Relaxed surfaces of Ti4SiC2 (P63/mmc)

Miller indices refer to the conventional cell with roughly a = 3.1 Å, c = 22.7 Å. A slab's termination, or an adsorbate's site, needn't be the most stable one. Unless it was free, the lattice is the bulk crystal's, which may come from another functional.

A (0001) slab with C2Ti4 beyond the crystal's formula (C6Si2Ti12), relaxed in r2SCAN:
20
Lattice="3.0558 0 0 -1.5279 2.6464 0 0 0 44.3881" pbc="T T F"
Ti 0 0 7.41
C 0 1.764 8.501
Ti 1.528 0.882 9.686
Ti 0 1.764 12.212
C 1.528 0.882 13.364
Ti 0 0 14.534
Si 0 1.764 16.568
Ti 0 0 18.601
C 1.528 0.882 19.771
Ti 0 1.764 20.923
Ti 1.528 0.882 23.466
C 0 1.764 24.617
Ti 0 0 25.787
Si 1.528 0.882 27.82
Ti 0 0 29.854
C 0 1.764 31.024
Ti 1.528 0.882 32.176
Ti 0 1.764 34.702
C 1.528 0.882 35.887
Ti 0 0 36.978
